Relaxed structures from a DFT study of interstitial Cr at the perfect 60° dislocation in Si (Fd-3m)

They can include metastable forms and reference structures, such as a clean host or a free molecule. Learned potentials proposed many of the starting structures, and made any amorphous part.

The defect in the dipole's cell (CrSi576, charge +1, net moment 5 μB), relaxed in r2SCAN:
577
Lattice="18.2425 -18.9558 -1.0481 21.6862 18.9558 0.6063 0 0 15.3992" pbc="T T T"
Si 23.823 -0.399 -0.193
Si 25.964 0.457 -0.182
Si 17.622 -2.762 -0.062
Si 19.826 -16.201 0.012
Si 22.111 -15.402 0.023
Si 20.046 -6.722 0.05
Si 22.258 -5.925 0.048
Si 15.474 -3.598 0.006
Si 22.097 -3.56 -0.036
Si 24.303 -2.735 -0.014
Si 15.486 -15.431 0.069
Si 15.638 -13.08 0.137
Si 22.274 -13.033 0.072
Si 24.548 -12.27 0.112
Si 17.844 -12.249 0.09
Si 17.89 -9.89 0.107
Si 24.593 -9.875 0.108
Si 20.101 -9.085 0.082
Si 13.499 -6.833 0.146
Si 26.84 -6.649 0.121
Si 15.64 -5.951 0.087
Si 29.099 -3.313 0.141
Si 11.298 -3.18 0.142
Si 13.54 -9.151 0.176
Si 26.849 -9.076 0.166
Si 29.095 -5.766 0.19
Si 11.341 -9.88 0.345
Si 10.891 -0.932 0.331
Si 31.543 -2.636 0.355
Si 9.128 -6.144 0.483
Si 38.805 -0.427 0.519
Si 32.239 -0.33 0.462
Si 34.513 0.4 0.526
Si 6.914 -6.784 0.606
Si 9.143 -3.858 0.588
Si 34.952 2.735 0.735
Si 4.992 -2.748 0.758
Si 30.794 3.845 0.906
Si 33.027 6.77 0.884
Si 5.436 -0.413 0.97
Si 7.71 0.309 1.039
Si 1.153 0.412 0.977
Si 30.811 6.131 1.004
Si 8.4 2.619 1.134
Si 28.597 9.866 1.144
Si 29.055 0.908 1.181
Si 28.639 3.161 1.338
Si 10.841 3.289 1.341
Si 10.841 5.743 1.296
Si 26.436 6.819 1.339
Si 13.089 9.059 1.316
Si 26.398 9.137 1.309
Si 17.675 5.911 1.432
Si 24.294 5.938 1.394
Si 13.093 6.633 1.359
Si 19.886 6.708 1.431
Si 19.837 9.071 1.402
Si 15.346 9.857 1.376
Si 22.048 9.876 1.377
Si 15.398 12.25 1.379
Si 22.099 12.235 1.397
Si 17.671 13.016 1.416
Si 24.304 13.066 1.351
Si 24.46 15.417 1.42
Si 15.619 2.725 1.494
Si 22.304 2.748 1.539
Si 17.827 3.546 1.513
Si 24.452 3.585 1.474
Si 17.848 15.383 1.474
Si 20.129 16.186 1.48
Si 13.972 -0.459 1.673
Si 20.537 -0.413 1.721
Si 16.11 0.388 1.661
Si 22.715 0.408 1.728
Si 27.186 -0.302 1.754
Si 18.759 -15.399 1.948
Si 18.751 -3.569 1.879
Si 25.539 -3.501 1.938
Si 14.373 -2.809 1.926
Si 20.934 -2.761 1.867
Si 16.523 -16.238 1.973
Si 18.93 -13.039 2.004
Si 21.168 -12.238 1.997
Si 21.218 -9.871 2.006
Si 16.796 -9.098 2.037
Si 23.456 -9.081 2.022
Si 16.736 -6.745 2.012
Si 23.417 -6.702 1.984
Si 18.92 -5.929 1.967
Si 25.651 -5.885 2.021
Si 12.362 -3.909 2.047
Si 27.782 -2.616 1.997
Si 14.578 -12.261 2.07
Si 14.612 -9.925 2.097
Si 27.973 -9.922 2.11
Si 30.232 -6.623 2.139
Si 12.435 -6.191 2.123
Si 32.521 -5.884 2.247
Si 10.237 -9.164 2.308
Si 32.645 -3.498 2.288
Si 31.183 0.712 2.282
Si 10.23 -6.864 2.369
Si 34.993 -2.764 2.352
Si 35.506 -0.434 2.445
Si 8.126 -2.953 2.548
Si 37.775 0.38 2.459
Si 5.866 -5.966 2.555
Si 5.94 -3.639 2.65
Si 33.961 3.616 2.677
Si 10.845 -0.9 2.776
Si 31.757 2.939 2.769
Si 34.058 5.946 2.779
Si 2.193 -0.4 2.903
Si 4.481 0.404 2.94
Si 8.568 -0.671 2.96
Si 4.954 2.742 2.996
Si 29.717 6.827 2.98
Si 29.698 9.13 3.039
Si 7.3 3.464 3.061
Si 7.419 5.856 3.093
Si 27.552 6.047 3.242
Si 9.708 6.598 3.197
Si 11.962 9.899 3.221
Si 25.309 9.934 3.229
Si 12.148 2.623 3.321
Si 14.285 5.876 3.305
Si 16.52 6.689 3.345
Si 23.189 6.727 3.318
Si 16.484 9.069 3.311
Si 23.137 9.081 3.295
Si 18.722 9.857 3.327
Si 18.778 12.224 3.339
Si 25.346 12.26 3.261
Si 21.017 13.027 3.333
Si 25.555 2.797 3.414
Si 14.394 3.493 3.383
Si 21.171 3.558 3.445
Si 27.642 3.72 3.371
Si 21.005 5.916 3.362
Si 21.197 15.387 3.395
Si 23.439 16.218 3.375
Si 12.688 0.305 3.502
Si 18.989 2.747 3.459
Si 17.219 -0.424 3.627
Si 19.382 0.401 3.618
Si 23.921 -0.393 3.676
Si 26.087 0.489 3.678
Si 22.104 -3.556 3.811
Si 17.629 -2.767 3.793
Si 24.319 -2.74 3.832
Si 19.822 -16.198 3.862
Si 15.469 -15.432 3.905
Si 22.105 -15.395 3.872
Si 22.271 -13.03 3.921
Si 17.841 -12.252 3.937
Si 20.1 -9.086 3.93
Si 20.047 -6.721 3.896
Si 15.639 -5.958 3.942
Si 22.26 -5.923 3.895
Si 15.484 -3.603 3.851
Si 11.22 -3.001 3.857
Si 15.631 -13.078 3.975
Si 24.545 -12.267 3.959
Si 17.888 -9.891 3.955
Si 24.591 -9.875 3.956
Si 26.847 -9.077 4.015
Si 26.837 -6.652 3.969
Si 29.088 -5.766 4.031
Si 29.081 -3.317 3.979
Si 13.544 -9.184 4.055
Si 13.511 -6.874 4.05
Si 11.338 -9.906 4.2
Si 31.505 -2.643 4.192
Si 32.067 -0.31 4.222
Si 9.137 -6.099 4.321
Si 34.408 0.409 4.332
Si 6.924 -6.76 4.448
Si 9.136 -3.8 4.413
Si 38.806 -0.432 4.372
Si 5.019 -2.749 4.624
Si 34.927 2.733 4.567
Si 33.016 6.741 4.741
Si 1.135 0.417 4.821
Si 30.802 3.783 4.776
Si 5.539 -0.424 4.86
Si 30.802 6.081 4.866
Si 7.882 0.288 4.977
Si 8.434 2.625 4.994
Si 28.601 9.887 4.988
Si 10.847 5.747 5.15
Si 26.426 6.853 5.133
Si 26.396 9.165 5.129
Si 10.856 3.297 5.2
Si 24.296 5.943 5.238
Si 13.097 6.635 5.21
Si 13.089 9.06 5.166
Si 15.345 9.858 5.226
Si 22.049 9.876 5.227
Si 22.101 12.236 5.249
Si 15.395 12.251 5.227
Si 24.311 13.062 5.212
Si 15.608 2.724 5.341
Si 28.716 2.979 5.322
Si 24.443 3.589 5.325
Si 17.672 5.907 5.284
Si 19.885 6.705 5.283
Si 19.837 9.07 5.253
Si 17.668 13.013 5.265
Si 17.838 15.379 5.317
Si 24.478 15.416 5.284
Si 20.12 16.183 5.327
Si 22.297 2.753 5.381
Si 17.823 3.54 5.363
Si 13.841 -0.504 5.496
Si 16.007 0.376 5.495
Si 22.706 0.41 5.541
Si 20.544 -0.415 5.552
Si 18.753 -3.573 5.73
Si 20.934 -2.762 5.712
Si 27.243 -0.323 5.671
Si 16.506 -16.234 5.815
Si 18.75 -15.403 5.797
Si 21.165 -12.242 5.849
Si 23.412 -6.707 5.834
Si 18.927 -5.931 5.817
Si 12.29 -3.741 5.81
Si 25.533 -3.512 5.79
Si 14.376 -2.812 5.763
Si 18.924 -13.043 5.854
Si 14.595 -12.277 5.925
Si 21.214 -9.874 5.857
Si 16.8 -9.097 5.888
Si 23.453 -9.087 5.872
Si 16.744 -6.743 5.863
Si 12.386 -6.066 5.939
Si 25.646 -5.893 5.872
Si 27.779 -2.642 5.85
Si 14.629 -9.951 5.957
Si 27.974 -9.918 5.959
Si 30.229 -6.615 5.984
Si 10.24 -9.148 6.148
Si 32.518 -5.873 6.092
Si 32.64 -3.483 6.125
Si 10.221 -6.845 6.208
Si 34.987 -2.758 6.194
Si 31.369 0.654 6.235
Si 35.459 -0.421 6.256
Si 37.75 0.384 6.291
Si 5.884 -5.96 6.409
Si 8.188 -2.953 6.422
Si 29.089 0.876 6.397
Si 5.984 -3.63 6.515
Si 34.002 3.622 6.539
Si 31.816 2.934 6.639
Si 34.074 5.948 6.634
Si 2.173 -0.396 6.73
Si 4.442 0.416 6.748
Si 4.953 2.747 6.836
Si 29.709 6.843 6.82
Si 8.77 -0.728 6.917
Si 7.3 3.479 6.901
Si 7.418 5.866 6.938
Si 29.703 9.144 6.88
Si 9.707 6.604 7.045
Si 27.573 3.887 7.132
Si 27.504 6.17 7.06
Si 23.142 9.084 7.145
Si 11.962 9.905 7.07
Si 25.327 9.908 7.087
Si 25.365 12.245 7.116
Si 12.15 2.592 7.18
Si 25.556 2.796 7.249
Si 14.391 3.483 7.236
Si 14.282 5.868 7.157
Si 21.013 5.915 7.212
Si 16.516 6.686 7.195
Si 23.196 6.732 7.166
Si 16.481 9.066 7.159
Si 18.719 9.855 7.176
Si 18.774 12.222 7.187
Si 21.012 13.023 7.182
Si 21.187 15.383 7.239
Si 23.423 16.223 7.215
Si 18.991 2.747 7.308
Si 21.174 3.555 7.295
Si 17.215 -0.421 7.442
Si 12.751 0.278 7.425
Si 19.39 0.399 7.448
Si 23.81 -0.403 7.508
Si 25.947 0.445 7.491
Si 17.622 -2.762 7.636
Si 19.825 -16.201 7.709
Si 22.11 -15.403 7.722
Si 20.044 -6.725 7.749
Si 22.255 -5.928 7.746
Si 15.473 -3.599 7.706
Si 22.091 -3.563 7.658
Si 24.295 -2.74 7.67
Si 15.482 -15.433 7.769
Si 15.636 -13.083 7.836
Si 22.274 -13.034 7.771
Si 17.842 -12.251 7.789
Si 24.548 -12.271 7.811
Si 17.888 -9.892 7.806
Si 24.592 -9.877 7.807
Si 20.099 -9.087 7.781
Si 13.498 -6.835 7.845
Si 26.839 -6.652 7.818
Si 15.639 -5.952 7.786
Si 29.087 -3.309 7.83
Si 11.298 -3.181 7.842
Si 13.539 -9.153 7.875
Si 26.848 -9.077 7.865
Si 29.091 -5.761 7.882
Si 11.34 -9.884 8.044
Si 31.527 -2.634 8.045
Si 10.892 -0.932 8.031
Si 9.129 -6.144 8.183
Si 38.802 -0.427 8.211
Si 32.218 -0.329 8.159
Si 34.497 0.399 8.223
Si 6.914 -6.785 8.305
Si 9.144 -3.858 8.288
Si 34.948 2.732 8.433
Si 4.993 -2.748 8.457
Si 30.796 3.83 8.601
Si 33.025 6.766 8.582
Si 5.436 -0.413 8.669
Si 7.711 0.309 8.739
Si 1.151 0.411 8.673
Si 30.812 6.119 8.706
Si 29.024 0.905 8.847
Si 8.4 2.619 8.833
Si 28.597 9.865 8.842
Si 28.638 3.157 9.038
Si 10.841 3.289 9.041
Si 10.841 5.743 8.995
Si 26.436 6.817 9.035
Si 13.088 9.059 9.013
Si 26.398 9.135 9.008
Si 24.305 13.065 9.049
Si 17.675 5.911 9.131
Si 24.292 5.941 9.091
Si 13.094 6.633 9.059
Si 19.887 6.708 9.129
Si 19.838 9.071 9.1
Si 15.344 9.859 9.074
Si 22.048 9.876 9.076
Si 22.099 12.235 9.095
Si 15.395 12.255 9.071
Si 17.669 13.017 9.113
Si 24.46 15.417 9.119
Si 15.62 2.724 9.193
Si 22.301 2.749 9.236
Si 17.827 3.546 9.212
Si 24.448 3.589 9.163
Si 17.84 15.385 9.161
Si 20.125 16.186 9.176
Si 13.973 -0.459 9.373
Si 20.528 -0.414 9.421
Si 27.159 -0.296 9.443
Si 16.111 0.387 9.36
Si 22.702 0.407 9.422
Si 18.763 -15.399 9.646
Si 18.748 -3.57 9.577
Si 25.508 -3.506 9.626
Si 14.374 -2.809 9.625
Si 20.931 -2.761 9.563
Si 16.527 -16.237 9.669
Si 18.93 -13.039 9.703
Si 21.169 -12.239 9.697
Si 21.217 -9.871 9.706
Si 16.794 -9.1 9.737
Si 23.455 -9.083 9.721
Si 16.735 -6.747 9.712
Si 23.413 -6.704 9.683
Si 18.919 -5.93 9.666
Si 25.647 -5.888 9.716
Si 12.363 -3.909 9.746
Si 27.74 -2.616 9.667
Si 14.575 -12.266 9.769
Si 14.609 -9.928 9.796
Si 27.973 -9.922 9.809
Si 30.235 -6.623 9.826
Si 12.435 -6.191 9.823
Si 32.523 -5.885 9.946
Si 10.237 -9.165 10.007
Si 32.652 -3.498 9.958
Si 35 -2.765 10.048
Si 31.143 0.691 9.993
Si 10.23 -6.864 10.068
Si 35.516 -0.435 10.13
Si 8.126 -2.953 10.248
Si 37.783 0.381 10.155
Si 5.866 -5.965 10.253
Si 5.94 -3.639 10.35
Si 33.951 3.607 10.375
Si 10.846 -0.9 10.476
Si 31.745 2.921 10.475
Si 34.053 5.939 10.478
Si 2.193 -0.4 10.599
Si 4.481 0.404 10.638
Si 8.568 -0.67 10.659
Si 4.954 2.742 10.695
Si 29.715 6.827 10.676
Si 29.698 9.13 10.738
Si 7.3 3.464 10.76
Si 7.419 5.856 10.793
Si 27.548 6.053 10.942
Si 9.708 6.597 10.897
Si 11.963 9.898 10.919
Si 25.309 9.934 10.927
Si 12.148 2.623 11.021
Si 14.285 5.876 11.004
Si 16.52 6.69 11.044
Si 23.188 6.728 11.017
Si 16.484 9.07 11.008
Si 23.137 9.082 10.994
Si 18.722 9.857 11.025
Si 18.778 12.225 11.035
Si 25.346 12.26 10.96
Si 21.017 13.026 11.031
Si 25.542 2.81 11.106
Si 14.394 3.493 11.083
Si 21.169 3.559 11.143
Si 27.633 3.727 11.059
Si 21.004 5.917 11.061
Si 21.195 15.387 11.09
Si 23.438 16.218 11.073
Si 12.689 0.305 11.202
Si 18.988 2.747 11.159
Si 17.217 -0.425 11.328
Si 19.38 0.401 11.319
Si 23.899 -0.39 11.372
Si 26.056 0.502 11.356
Si 22.095 -3.556 11.511
Si 17.63 -2.767 11.493
Si 24.307 -2.735 11.525
Si 19.825 -16.197 11.561
Si 15.485 -15.42 11.604
Si 22.107 -15.395 11.572
Si 22.273 -13.029 11.62
Si 17.846 -12.247 11.636
Si 20.101 -9.084 11.629
Si 20.047 -6.72 11.596
Si 15.639 -5.958 11.642
Si 22.26 -5.922 11.595
Si 15.485 -3.603 11.551
Si 29.005 -3.351 11.642
Si 11.22 -3 11.556
Si 15.637 -13.069 11.674
Si 24.546 -12.266 11.658
Si 17.89 -9.888 11.655
Si 24.591 -9.873 11.655
Si 26.848 -9.077 11.714
Si 13.511 -6.874 11.75
Si 26.833 -6.649 11.666
Si 29.098 -5.792 11.734
Si 13.544 -9.184 11.755
Si 11.338 -9.905 11.899
Si 31.597 -2.653 11.904
Si 32.161 -0.293 11.914
Si 9.137 -6.098 12.02
Si 34.482 0.434 12.038
Si 6.924 -6.758 12.147
Si 9.136 -3.8 12.112
Si 38.812 -0.433 12.068
Si 5.018 -2.749 12.323
Si 34.944 2.759 12.267
Si 33.017 6.742 12.44
Cr 29.678 -0.96 12.454
Si 1.139 0.417 12.519
Si 30.799 3.792 12.471
Si 5.538 -0.424 12.56
Si 30.801 6.091 12.566
Si 7.881 0.288 12.676
Si 8.433 2.625 12.694
Si 28.6 9.889 12.686
Si 10.847 5.747 12.849
Si 26.423 6.858 12.832
Si 26.394 9.169 12.829
Si 10.856 3.297 12.9
Si 24.293 5.946 12.938
Si 13.098 6.634 12.91
Si 13.091 9.06 12.864
Si 15.346 9.857 12.925
Si 22.049 9.876 12.927
Si 15.399 12.249 12.925
Si 22.1 12.237 12.948
Si 24.31 13.062 12.911
Si 15.609 2.724 13.041
Si 28.706 3.013 13.018
Si 24.439 3.592 13.025
Si 17.672 5.907 12.983
Si 19.885 6.705 12.983
Si 19.837 9.07 12.952
Si 17.672 13.011 12.964
Si 17.844 15.376 13.014
Si 24.476 15.416 12.983
Si 20.125 16.182 13.025
Si 22.293 2.756 13.081
Si 17.823 3.54 13.063
Si 13.841 -0.504 13.196
Si 16.007 0.376 13.196
Si 22.704 0.414 13.246
Si 20.543 -0.415 13.256
Si 18.754 -3.573 13.432
Si 20.936 -2.761 13.417
Si 27.211 -0.303 13.351
Si 16.513 -16.231 13.516
Si 18.756 -15.401 13.497
Si 21.167 -12.24 13.549
Si 23.413 -6.703 13.534
Si 18.927 -5.93 13.517
Si 12.29 -3.74 13.51
Si 25.509 -3.503 13.488
Si 14.376 -2.812 13.463
Si 18.927 -13.04 13.553
Si 14.596 -12.276 13.625
Si 21.216 -9.871 13.556
Si 16.8 -9.096 13.588
Si 23.456 -9.084 13.572
Si 16.744 -6.742 13.563
Si 12.387 -6.065 13.639
Si 25.651 -5.888 13.574
Si 27.769 -2.653 13.567
Si 14.628 -9.95 13.657
Si 27.974 -9.916 13.66
Si 30.24 -6.616 13.694
Si 10.241 -9.146 13.847
Si 32.53 -5.88 13.796
Si 10.221 -6.843 13.907
Si 32.677 -3.491 13.852
Si 35.013 -2.762 13.9
Si 31.397 0.662 13.941
Si 35.484 -0.425 13.969
Si 37.768 0.386 13.993
Si 5.883 -5.96 14.109
Si 8.187 -2.952 14.121
Si 29.076 0.94 14.138
Si 5.983 -3.63 14.214
Si 34.004 3.623 14.241
Si 31.808 2.955 14.337
Si 34.073 5.951 14.334
Si 2.172 -0.396 14.43
Si 4.441 0.416 14.448
Si 4.953 2.747 14.537
Si 29.708 6.851 14.519
Si 8.769 -0.728 14.617
Si 7.3 3.479 14.601
Si 7.419 5.866 14.638
Si 29.702 9.151 14.579
Si 9.708 6.605 14.745
Si 27.567 3.9 14.84
Si 27.502 6.182 14.76
Si 23.142 9.085 14.846
Si 11.965 9.902 14.769
Si 25.326 9.91 14.787
Si 25.364 12.247 14.816
Si 12.15 2.592 14.88
Si 14.39 3.483 14.936
Si 14.282 5.868 14.857
Si 21.012 5.915 14.913
Si 16.516 6.685 14.895
Si 23.196 6.731 14.869
Si 16.482 9.065 14.859
Si 18.719 9.854 14.876
Si 18.775 12.221 14.888
Si 21.013 13.024 14.882
Si 21.187 15.383 14.94
Si 23.423 16.222 14.915
Si 18.991 2.747 15.009
Si 25.554 2.804 14.95
Si 21.175 3.556 14.998
Si 17.216 -0.42 15.144
Si 12.75 0.278 15.125
Si 19.391 0.4 15.151
